Relaxed structures from a DFT study of Al substituting for Ni at the metastable form of the coincidence interface of NiAl(110) with N-terminated wurtzite AlN(000-1)

They can include metastable forms and reference structures, such as a clean host or a free molecule. Learned potentials proposed many of the starting structures, and made any amorphous part.

A periodic cell (Al99N44Ni53), relaxed in r2SCAN with the first 38 atoms held:
196
Lattice="0 8.0993 0 -11.4542 0 0 0.1889 -0.3385 24.4539" pbc="T T T"
N -10.871 3.323 20.532
N -3.589 7.029 20.545
N -6.723 7.764 20.53
N -9.821 0.411 20.607
N -1.492 1.144 20.635
N -4.625 1.876 20.607
N -7.736 2.589 20.554
N -2.55 4.084 20.575
N -5.661 4.83 20.601
N -8.753 5.549 20.598
N -0.423 6.28 20.581
Al -6.376 1.395 21.144
Al -10.5 5.042 21.148
Al -2.197 5.852 21.076
Al -5.342 6.616 21.146
Al -3.248 0.661 21.201
Al -9.485 2.189 21.177
Al -1.157 2.929 21.226
Al -7.391 4.315 21.241
Al -8.442 7.317 21.246
Al -0.1 -0.074 21.276
Al -4.289 3.638 21.269
Ni -6.408 7.71 23.436
Ni -9.312 3.598 23.514
Ni -3.569 7.716 23.55
Ni -0.73 3.635 23.642
Al -10.753 1.602 23.724
Al -7.868 1.613 23.695
Al -4.984 1.639 23.67
Al -2.144 1.629 23.71
Ni -6.478 3.649 23.66
Ni -3.63 3.664 23.713
Al -7.865 5.667 23.731
Al -5.024 5.658 23.745
Ni -9.245 7.667 23.692
Ni -0.677 7.699 23.726
Al -10.72 5.675 23.776
Al -2.141 5.668 23.79
Al -10.91 3.976 1.209
Al -8.076 3.977 1.213
Al -2.336 3.991 1.241
Al -8.021 8.035 1.21
Al -5.21 8.047 1.169
Al -2.362 8.042 1.222
Ni -9.477 1.932 1.256
Ni -6.62 1.981 1.252
Ni -3.784 1.984 1.284
Ni -0.914 1.953 1.286
Al -5.213 3.992 1.25
Ni -9.461 6.008 1.312
Ni -6.635 5.998 1.318
Ni -3.797 6.02 1.283
Ni -0.891 6.014 1.287
Al -10.909 8.031 1.256
Ni -9.497 3.991 3.248
Ni -6.612 8.048 3.242
Ni -3.777 8.048 3.247
Al -10.935 1.968 3.263
Al -8.055 1.967 3.26
Al -5.19 1.97 3.269
Al -2.346 1.97 3.277
Ni -6.626 3.998 3.285
Ni -3.766 3.996 3.292
Ni -0.909 3.987 3.256
Al -10.929 6.015 3.298
Al -8.057 6.019 3.313
Al -5.193 6.023 3.303
Al -2.343 6.019 3.288
Ni -9.483 8.042 3.273
Ni -0.922 8.041 3.271
Ni -9.518 1.973 5.234
Ni -6.597 1.976 5.239
Al -8.044 -0.056 5.278
Al -5.182 -0.054 5.302
Al -10.943 -0.049 5.283
Al -2.353 -0.048 5.312
Ni -3.753 1.982 5.302
Ni -0.936 1.977 5.283
Al -10.947 4.007 5.296
Al -8.074 4.003 5.278
Al -5.183 4 5.312
Al -2.335 4.005 5.323
Ni -9.515 6.034 5.327
Ni -6.606 6.004 5.327
Ni -3.753 6.018 5.323
Ni -0.931 6.043 5.315
Al -8.053 1.984 7.177
Ni -6.603 -0.062 7.313
Ni -9.509 -0.049 7.279
Ni -0.907 -0.028 7.321
Al -10.958 1.98 7.268
Al -5.194 1.984 7.311
Ni -9.499 4.014 7.305
Ni -6.639 4.017 7.3
Al -10.944 6.023 7.344
Al -8.069 6.038 7.314
Ni -3.747 -0.03 7.378
Al -2.343 1.978 7.387
Ni -3.775 4.003 7.375
Ni -0.938 4.002 7.367
Al -5.185 6.04 7.365
Al -2.33 6.028 7.389
Ni -9.446 1.977 9.116
Ni -6.733 2.061 9.192
Al -10.83 -0.07 9.333
Al -8.057 0.066 9.259
Al -10.895 3.938 9.306
Al -5.3 4.059 9.346
Al -2.247 -0.064 9.37
Al -5.252 -0.012 9.366
Ni -0.804 1.886 9.433
Ni -3.886 1.98 9.448
Al -8.129 4.007 9.352
Al -2.39 3.957 9.397
Ni -9.468 6.049 9.399
Ni -6.714 6.124 9.386
Ni -0.828 5.957 9.475
Ni -3.757 6.059 9.466
Ni -3.671 -0.011 11.207
Al -10.401 2.012 11.24
Ni -0.884 3.737 11.214
Ni -0.647 -0.088 11.28
Al -5.746 1.952 11.282
Ni -4.002 3.855 11.298
Ni -6.803 4.348 11.266
Al -5.207 6.153 11.349
Al -8.097 6.455 11.3
Al -10.798 5.646 11.351
Al -2.277 5.93 11.408
Al -2.397 1.951 11.486
N -6.292 1.455 13.049
N -9.583 2.138 12.982
N -8.388 7.244 13.025
N -3.188 0.764 13.11
N -1.222 2.896 13.126
N -0.122 -0.05 13.195
N -7.407 4.377 13.165
N -10.546 5.186 13.185
N -5.305 6.576 13.201
N -4.26 3.657 13.261
N -2.201 5.881 13.295
Al -9.812 0.36 13.621
Al -7.776 2.61 13.557
Al -6.671 7.795 13.649
Al -10.905 3.384 13.664
Al -3.567 7.092 13.741
Al -1.434 1.126 13.794
Al -4.581 1.911 13.773
Al -2.545 4.116 13.771
Al -5.664 4.799 13.756
Al -8.768 5.529 13.765
Al -0.47 6.342 13.818
N -9.803 0.38 15.547
N -7.753 2.589 15.52
N -4.609 1.866 15.647
N -10.862 3.343 15.577
N -5.659 4.813 15.649
N -8.776 5.546 15.634
N -3.576 7.055 15.646
N -6.705 7.773 15.566
N -1.483 1.139 15.66
N -2.522 4.084 15.671
N -0.442 6.293 15.691
Al -9.478 2.139 16.145
Al -0.085 -0.044 16.219
Al -3.232 0.697 16.244
Al -6.375 1.425 16.168
Al -1.147 2.902 16.218
Al -4.278 3.635 16.217
Al -7.403 4.338 16.179
Al -10.517 5.093 16.212
Al -2.201 5.85 16.225
Al -5.333 6.582 16.183
Al -8.439 7.312 16.183
N -0.107 -0.017 18.115
N -3.237 0.725 18.13
N -6.369 1.447 18.071
N -9.486 2.167 18.054
N -1.157 2.915 18.105
N -4.291 3.655 18.11
N -7.408 4.376 18.084
N -10.516 5.116 18.105
N -2.2 5.87 18.124
N -5.338 6.602 18.084
N -8.458 7.333 18.079
Al -6.717 7.789 18.645
Al -9.82 0.424 18.701
Al -1.487 1.166 18.724
Al -4.628 1.905 18.695
Al -7.748 2.624 18.657
Al -10.863 3.353 18.654
Al -2.545 4.099 18.681
Al -5.668 4.841 18.688
Al -8.767 5.573 18.687
Al -0.436 6.317 18.676
Al -3.592 7.059 18.657

A periodic cell (Al99N44Ni53), relaxed in r2SCAN with the first 38 atoms held:
196
Lattice="0 8.0993 0 -11.4542 0 0 0.1889 -0.3385 24.4539" pbc="T T T"
N -10.871 3.323 20.532
N -3.589 7.029 20.545
N -6.723 7.764 20.53
N -9.821 0.411 20.607
N -1.492 1.144 20.635
N -4.625 1.876 20.607
N -7.736 2.589 20.554
N -2.55 4.084 20.575
N -5.661 4.83 20.601
N -8.753 5.549 20.598
N -0.423 6.28 20.581
Al -6.376 1.395 21.144
Al -10.5 5.042 21.148
Al -2.197 5.852 21.076
Al -5.342 6.616 21.146
Al -3.248 0.661 21.201
Al -9.485 2.189 21.177
Al -1.157 2.929 21.226
Al -7.391 4.315 21.241
Al -8.442 7.317 21.246
Al -0.1 -0.074 21.276
Al -4.289 3.638 21.269
Ni -6.408 7.71 23.436
Ni -9.312 3.598 23.514
Ni -3.569 7.716 23.55
Ni -0.73 3.635 23.642
Al -10.753 1.602 23.724
Al -7.868 1.613 23.695
Al -4.984 1.639 23.67
Al -2.144 1.629 23.71
Ni -6.478 3.649 23.66
Ni -3.63 3.664 23.713
Al -7.865 5.667 23.731
Al -5.024 5.658 23.745
Ni -9.245 7.667 23.692
Ni -0.677 7.699 23.726
Al -10.72 5.675 23.776
Al -2.141 5.668 23.79
Ni -6.599 1.942 1.249
Al -10.887 3.944 1.207
Al -8.054 3.94 1.215
Al -2.311 3.959 1.239
Al -7.998 7.999 1.206
Al -5.185 8.015 1.171
Al -2.337 8.01 1.225
Ni -9.457 1.894 1.257
Ni -0.889 1.923 1.286
Ni -3.758 1.952 1.284
Al -5.191 3.955 1.252
Ni -9.437 5.971 1.309
Ni -6.611 5.959 1.319
Ni -3.776 5.987 1.287
Ni -0.871 5.982 1.284
Al -10.888 7.996 1.254
Ni -6.573 7.96 3.237
Ni -3.731 7.969 3.248
Al -10.894 1.885 3.265
Al -8.016 1.884 3.259
Al -5.149 1.886 3.267
Al -2.292 1.886 3.278
Ni -9.459 3.904 3.251
Ni -6.586 3.912 3.286
Ni -3.714 3.913 3.291
Ni -0.863 3.908 3.256
Al -10.887 5.931 3.294
Al -8.017 5.929 3.311
Al -5.15 5.937 3.307
Al -2.294 5.94 3.288
Ni -9.444 7.954 3.27
Ni -0.871 7.959 3.275
Ni -9.469 1.854 5.237
Ni -6.548 1.855 5.235
Ni -3.674 1.846 5.284
Ni -0.856 1.843 5.299
Al -10.884 3.88 5.301
Al -8.019 3.879 5.283
Al -5.12 3.873 5.3
Al -2.257 3.873 5.321
Ni -9.46 5.917 5.322
Ni -6.553 5.887 5.33
Ni -3.676 5.883 5.318
Ni -0.853 5.908 5.318
Al -10.876 7.925 5.296
Al -7.992 7.92 5.269
Al -5.118 7.916 5.295
Al -2.273 7.921 5.316
Al -8.007 1.808 7.176
Al -10.856 1.807 7.312
Al -5.095 1.81 7.265
Ni -6.547 3.839 7.291
Ni -3.679 3.823 7.341
Ni -9.446 3.852 7.313
Al -7.984 5.854 7.315
Al -5.101 5.867 7.336
Ni -9.415 7.874 7.295
Ni -6.56 7.873 7.297
Al -2.246 1.81 7.385
Ni -0.837 3.823 7.38
Al -10.853 5.85 7.37
Al -2.242 5.862 7.385
Ni -3.645 7.89 7.362
Ni -0.796 7.892 7.36
Ni -6.61 1.78 9.109
Ni -9.325 1.701 9.197
Al -7.988 3.693 9.265
Al -5.209 3.826 9.33
Al -5.136 7.907 9.291
Ni -3.788 1.854 9.416
Al -10.775 3.758 9.366
Al -2.31 3.815 9.374
Ni -9.293 5.724 9.407
Ni -6.548 5.817 9.381
Ni -3.705 5.881 9.437
Al -10.71 7.789 9.376
Al -7.911 7.858 9.357
Al -2.155 7.885 9.378
Ni -0.702 1.747 9.459
Ni -0.774 5.779 9.486
Ni -3.622 -0.042 11.177
Al -5.656 1.693 11.201
Ni -0.853 3.695 11.214
Ni -0.564 -0.157 11.315
Al -10.353 1.811 11.302
Ni -3.917 3.811 11.263
Al -7.787 5.381 11.325
Al -5.115 6.176 11.312
Ni -9.155 7.418 11.305
Al -10.744 5.64 11.379
Al -2.241 5.887 11.403
Al -2.337 1.893 11.48
N -6.343 1.52 12.979
N -9.641 2.203 13.039
N -7.539 4.518 13.026
N -3.249 0.782 13.114
N -1.285 2.903 13.122
N -5.391 6.598 13.144
N -4.343 3.71 13.203
N -10.629 5.2 13.228
N -8.521 7.399 13.183
N -0.198 0 13.272
N -2.254 5.896 13.292
Al -7.841 2.692 13.505
Al -6.762 7.855 13.612
Al -9.9 0.449 13.731
Al -4.639 1.96 13.737
Al -10.972 3.413 13.685
Al -5.751 4.845 13.719
Al -3.63 7.108 13.718
Al -1.516 1.154 13.838
Al -2.613 4.135 13.756
Al -8.887 5.663 13.787
Al -0.533 6.375 13.831
N -7.792 2.648 15.476
N -6.743 7.814 15.549
N -9.871 0.438 15.63
N -4.661 1.904 15.618
N -10.922 3.376 15.599
N -5.724 4.844 15.609
N -3.632 7.077 15.627
N -1.546 1.172 15.692
N -2.58 4.109 15.658
N -8.828 5.585 15.65
N -0.496 6.326 15.709
Al -6.42 1.464 16.148
Al -0.147 -0.011 16.248
Al -3.296 0.722 16.238
Al -9.52 2.195 16.159
Al -1.202 2.933 16.233
Al -4.333 3.665 16.203
Al -7.455 4.379 16.182
Al -10.571 5.126 16.222
Al -2.253 5.874 16.22
Al -5.384 6.613 16.168
Al -8.481 7.358 16.183
N -0.141 0.004 18.137
N -3.275 0.741 18.126
N -6.397 1.468 18.058
N -9.504 2.198 18.064
N -1.189 2.937 18.115
N -4.324 3.674 18.099
N -7.432 4.395 18.083
N -10.543 5.138 18.113
N -2.232 5.886 18.121
N -5.366 6.615 18.073
N -8.479 7.354 18.083
Al -6.739 7.806 18.641
Al -9.842 0.445 18.697
Al -1.519 1.183 18.726
Al -4.657 1.922 18.692
Al -7.768 2.643 18.662
Al -10.888 3.373 18.657
Al -2.575 4.116 18.682
Al -5.693 4.858 18.689
Al -8.79 5.594 18.686
Al -0.464 6.333 18.68
Al -3.62 7.073 18.656

A periodic cell (Al98N44Ni54), relaxed in r2SCAN with the first 38 atoms held:
196
Lattice="0 8.0993 0 -11.4542 0 0 0.1889 -0.3385 24.4539" pbc="T T T"
N -10.871 3.323 20.532
N -3.589 7.029 20.545
N -6.723 7.764 20.53
N -9.821 0.411 20.607
N -1.492 1.144 20.635
N -4.625 1.876 20.607
N -7.736 2.589 20.554
N -2.55 4.084 20.575
N -5.661 4.83 20.601
N -8.753 5.549 20.598
N -0.423 6.28 20.581
Al -6.376 1.395 21.144
Al -10.5 5.042 21.148
Al -2.197 5.852 21.076
Al -5.342 6.616 21.146
Al -3.248 0.661 21.201
Al -9.485 2.189 21.177
Al -1.157 2.929 21.226
Al -7.391 4.315 21.241
Al -8.442 7.317 21.246
Al -0.1 -0.074 21.276
Al -4.289 3.638 21.269
Ni -6.408 7.71 23.436
Ni -9.312 3.598 23.514
Ni -3.569 7.716 23.55
Ni -0.73 3.635 23.642
Al -10.753 1.602 23.724
Al -7.868 1.613 23.695
Al -4.984 1.639 23.67
Al -2.144 1.629 23.71
Ni -6.478 3.649 23.66
Ni -3.63 3.664 23.713
Al -7.865 5.667 23.731
Al -5.024 5.658 23.745
Ni -9.245 7.667 23.692
Ni -0.677 7.699 23.726
Al -10.72 5.675 23.776
Al -2.141 5.668 23.79
Al -10.893 3.952 1.21
Al -8.058 3.95 1.218
Al -2.316 3.967 1.244
Al -8.004 8.009 1.209
Al -5.188 8.024 1.171
Al -2.341 8.019 1.227
Ni -9.462 1.905 1.263
Ni -0.894 1.932 1.288
Ni -6.603 1.953 1.256
Ni -3.763 1.96 1.288
Al -5.195 3.965 1.254
Ni -9.445 5.981 1.308
Ni -6.614 5.971 1.316
Ni -3.777 5.996 1.289
Ni -0.877 5.99 1.288
Al -10.894 8.006 1.254
Ni -6.58 7.985 3.234
Al -10.902 1.91 3.273
Al -8.025 1.908 3.271
Al -5.158 1.91 3.276
Al -2.302 1.91 3.283
Ni -9.47 3.932 3.253
Ni -6.592 3.939 3.291
Ni -3.725 3.935 3.298
Ni -0.872 3.929 3.265
Al -10.902 5.954 3.297
Al -8.027 5.956 3.308
Al -5.154 5.962 3.306
Al -2.302 5.962 3.296
Ni -9.459 7.98 3.269
Ni -3.736 7.992 3.251
Ni -0.881 7.984 3.279
Ni -9.489 1.886 5.256
Ni -6.553 1.884 5.259
Ni -3.683 1.887 5.295
Ni -0.875 1.886 5.306
Al -10.894 3.914 5.318
Al -8.031 3.911 5.281
Al -5.136 3.908 5.317
Al -2.274 3.912 5.335
Ni -9.484 5.95 5.311
Ni -6.558 5.923 5.315
Ni -3.686 5.922 5.328
Ni -0.87 5.944 5.338
Al -10.897 7.961 5.305
Al -8.009 7.957 5.261
Al -5.123 7.954 5.297
Al -2.285 7.958 5.328
Al -8.016 1.856 7.181
Al -10.883 1.853 7.315
Al -5.109 1.86 7.278
Ni -9.428 3.889 7.341
Ni -6.591 3.884 7.32
Al -8.015 5.908 7.267
Al -5.108 5.913 7.327
Ni -9.436 7.925 7.298
Ni -6.574 7.923 7.281
Al -2.263 1.854 7.411
Ni -3.698 3.875 7.367
Ni -0.86 3.873 7.399
Al -10.87 5.892 7.375
Al -2.264 5.906 7.42
Ni -3.652 7.942 7.382
Ni -0.825 7.934 7.381
Ni -6.634 1.848 9.118
Ni -9.337 1.792 9.171
Ni -6.61 5.928 9.222
Ni -9.304 5.828 9.336
Al -7.932 7.932 9.346
Al -5.176 7.944 9.297
Ni -3.841 1.882 9.437
Al -10.791 3.795 9.364
Al -8.002 3.79 9.432
Al -2.333 3.847 9.401
Al -5.253 3.904 9.352
Al -10.703 7.839 9.393
Al -2.18 7.917 9.422
Ni -0.695 1.765 9.477
Ni -0.752 5.809 9.52
Ni -3.776 5.925 9.497
Ni -3.707 -0.073 11.195
Al -5.702 1.769 11.221
Ni -0.859 3.697 11.228
Ni -0.541 -0.157 11.319
Al -10.301 1.792 11.303
Ni -3.946 3.797 11.273
Ni -7.658 5.161 11.307
Al -5.347 6.098 11.3
Ni -9.039 7.323 11.311
Al -10.653 5.61 11.372
Al -2.261 5.887 11.4
Al -2.362 1.868 11.486
N -6.332 1.504 12.99
N -9.627 2.182 13.039
N -3.234 0.774 13.095
N -1.269 2.895 13.116
N -7.483 4.451 13.121
N -5.371 6.599 13.133
N -4.321 3.695 13.209
N -10.611 5.183 13.21
N -8.514 7.41 13.183
N -0.189 -0.012 13.266
N -2.243 5.888 13.278
Al -7.823 2.67 13.537
Al -6.753 7.837 13.609
Al -9.891 0.433 13.737
Al -4.629 1.947 13.741
Al -10.949 3.4 13.685
Al -5.738 4.829 13.726
Al -8.825 5.633 13.711
Al -3.621 7.095 13.716
Al -1.5 1.146 13.834
Al -2.596 4.126 13.757
Al -0.513 6.359 13.817
N -7.784 2.621 15.505
N -9.867 0.429 15.634
N -4.649 1.893 15.621
N -10.91 3.366 15.597
N -5.699 4.837 15.622
N -8.818 5.578 15.618
N -3.619 7.071 15.624
N -6.73 7.801 15.55
N -1.537 1.165 15.688
N -2.566 4.101 15.657
N -0.487 6.315 15.697
Al -0.139 -0.022 16.244
Al -3.284 0.715 16.238
Al -6.411 1.449 16.155
Al -9.512 2.182 16.167
Al -1.189 2.926 16.231
Al -4.321 3.657 16.205
Al -7.448 4.373 16.159
Al -10.549 5.121 16.205
Al -2.24 5.866 16.216
Al -5.373 6.604 16.17
Al -8.474 7.341 16.167
N -0.137 -0.003 18.135
N -3.267 0.735 18.127
N -6.389 1.461 18.065
N -9.502 2.192 18.072
N -1.183 2.931 18.115
N -4.315 3.667 18.103
N -7.427 4.391 18.075
N -10.537 5.133 18.105
N -2.226 5.881 18.12
N -5.358 6.612 18.077
N -8.473 7.348 18.077
Al -6.735 7.8 18.638
Al -9.837 0.438 18.693
Al -1.512 1.178 18.724
Al -4.651 1.917 18.691
Al -7.763 2.641 18.655
Al -10.882 3.37 18.654
Al -2.569 4.111 18.68
Al -5.689 4.853 18.681
Al -8.784 5.588 18.679
Al -0.457 6.326 18.675
Al -3.614 7.068 18.654

A periodic cell (Al99N44Ni53), relaxed in r2SCAN with the first 38 atoms held:
196
Lattice="0 8.0993 0 -11.4542 0 0 0.1889 -0.3385 24.4539" pbc="T T T"
N -10.871 3.323 20.532
N -3.589 7.029 20.545
N -6.723 7.764 20.53
N -9.821 0.411 20.607
N -1.492 1.144 20.635
N -4.625 1.876 20.607
N -7.736 2.589 20.554
N -2.55 4.084 20.575
N -5.661 4.83 20.601
N -8.753 5.549 20.598
N -0.423 6.28 20.581
Al -6.376 1.395 21.144
Al -10.5 5.042 21.148
Al -2.197 5.852 21.076
Al -5.342 6.616 21.146
Al -3.248 0.661 21.201
Al -9.485 2.189 21.177
Al -1.157 2.929 21.226
Al -7.391 4.315 21.241
Al -8.442 7.317 21.246
Al -0.1 -0.074 21.276
Al -4.289 3.638 21.269
Ni -6.408 7.71 23.436
Ni -9.312 3.598 23.514
Ni -3.569 7.716 23.55
Ni -0.73 3.635 23.642
Al -10.753 1.602 23.724
Al -7.868 1.613 23.695
Al -4.984 1.639 23.67
Al -2.144 1.629 23.71
Ni -6.478 3.649 23.66
Ni -3.63 3.664 23.713
Al -7.865 5.667 23.731
Al -5.024 5.658 23.745
Ni -9.245 7.667 23.692
Ni -0.677 7.699 23.726
Al -10.72 5.675 23.776
Al -2.141 5.668 23.79
Al -10.913 3.969 1.205
Al -8.078 3.967 1.21
Al -5.214 3.982 1.243
Al -2.336 3.984 1.238
Al -8.026 8.027 1.209
Al -5.21 8.041 1.162
Al -2.358 8.035 1.224
Ni -9.482 1.924 1.254
Ni -0.914 1.949 1.282
Ni -6.623 1.97 1.251
Ni -3.781 1.976 1.281
Ni -9.465 5.999 1.302
Ni -6.636 5.989 1.31
Ni -3.794 6.014 1.279
Ni -0.893 6.006 1.28
Al -10.913 8.024 1.259
Ni -9.503 3.971 3.233
Ni -0.911 3.968 3.246
Ni -6.611 8.026 3.228
Ni -3.781 8.031 3.235
Al -10.94 1.945 3.269
Al -8.06 1.949 3.26
Al -2.345 1.948 3.277
Al -5.191 1.951 3.264
Ni -6.624 3.977 3.275
Ni -3.772 3.976 3.284
Al -10.937 5.997 3.291
Al -8.062 5.998 3.299
Al -5.19 6.003 3.29
Al -2.343 6.002 3.285
Ni -9.489 8.021 3.275
Ni -0.923 8.022 3.289
Ni -6.587 1.96 5.239
Ni -9.526 1.942 5.251
Ni -3.758 1.944 5.299
Ni -0.95 1.939 5.309
Al -10.949 3.973 5.268
Al -8.077 3.973 5.256
Al -5.178 3.97 5.315
Al -2.357 3.973 5.292
Ni -9.521 6.006 5.312
Ni -6.599 5.971 5.296
Ni -3.763 5.988 5.319
Ni -0.941 6.006 5.329
Al -10.945 8.019 5.292
Al -8.032 8.017 5.25
Al -5.196 8.016 5.288
Al -2.36 8.017 5.307
Ni -9.435 -0.087 7.248
Al -8.045 1.951 7.156
Ni -6.628 -0.094 7.322
Ni -3.788 -0.071 7.324
Ni -0.933 -0.069 7.333
Al -10.98 1.933 7.288
Al -5.193 1.952 7.308
Ni -9.522 3.964 7.271
Ni -6.644 3.973 7.292
Ni -0.962 3.96 7.256
Al -10.972 5.984 7.34
Al -8.05 5.983 7.257
Al -5.194 5.996 7.349
Al -2.344 1.946 7.419
Ni -3.744 3.964 7.399
Al -2.335 5.984 7.414
Ni -9.406 1.908 9.075
Al -10.743 -0.115 9.215
Ni -6.752 1.98 9.169
Al -10.959 3.909 9.224
Ni -9.429 5.98 9.211
Al -2.349 -0.1 9.27
Al -5.342 4.009 9.338
Ni -6.722 6.015 9.312
Al -8.034 -0.041 9.422
Al -5.256 -0.034 9.366
Al -2.342 3.944 9.414
Al -8.162 3.956 9.352
Ni -3.93 1.987 9.466
Ni -3.859 6.012 9.477
Ni -0.708 1.712 9.714
Ni -0.653 6.048 9.775
Ni -3.573 -0.011 11.205
Al -10.096 2.3 11.209
Ni -0.771 3.748 11.233
Al -0.688 -0.121 11.348
Al -5.806 2.001 11.284
Ni -4.083 3.912 11.297
Ni -6.896 4.409 11.28
Al -10.361 5.424 11.338
Ni -8.163 6.599 11.293
Al -2.397 5.795 11.399
Al -5.346 6.239 11.355
Al -2.505 2.113 11.535
N -9.552 2.166 13.016
N -0.155 -0.041 13.143
N -3.181 0.785 13.116
N -6.284 1.478 13.052
N -1.229 2.908 13.137
N -8.419 7.316 13.114
N -7.376 4.369 13.186
N -10.516 5.169 13.207
N -5.304 6.6 13.212
N -4.243 3.666 13.272
N -2.191 5.887 13.28
Al -9.803 0.383 13.627
Al -7.749 2.62 13.609
Al -6.694 7.813 13.637
Al -10.899 3.384 13.687
Al -8.722 5.573 13.723
Al -3.566 7.102 13.737
Al -1.456 1.162 13.828
Al -4.59 1.922 13.781
Al -2.54 4.131 13.801
Al -5.649 4.815 13.756
Al -0.447 6.315 13.798
N -7.746 2.592 15.549
N -9.826 0.4 15.552
N -10.864 3.348 15.591
N -8.763 5.551 15.623
N -3.566 7.063 15.642
N -6.695 7.787 15.573
N -1.479 1.146 15.675
N -4.604 1.876 15.654
N -2.515 4.095 15.687
N -5.648 4.822 15.652
N -0.434 6.303 15.672
Al -0.084 -0.04 16.234
Al -6.369 1.428 16.182
Al -9.478 2.147 16.16
Al -1.142 2.912 16.236
Al -4.276 3.645 16.226
Al -7.398 4.352 16.178
Al -10.5 5.103 16.202
Al -2.192 5.863 16.228
Al -5.33 6.593 16.18
Al -8.438 7.321 16.16
Al -3.234 0.703 16.251
N -0.107 -0.015 18.122
N -3.235 0.729 18.133
N -6.364 1.452 18.081
N -9.485 2.172 18.064
N -1.156 2.919 18.115
N -4.288 3.66 18.116
N -7.405 4.382 18.086
N -10.514 5.122 18.1
N -2.195 5.876 18.124
N -5.333 6.607 18.084
N -8.458 7.34 18.07
Al -6.717 7.791 18.642
Al -9.816 0.427 18.701
Al -1.485 1.168 18.729
Al -4.626 1.909 18.699
Al -7.745 2.631 18.658
Al -10.86 3.36 18.656
Al -2.544 4.104 18.683
Al -5.667 4.846 18.688
Al -8.764 5.581 18.682
Al -0.432 6.318 18.68
Al -3.591 7.062 18.658
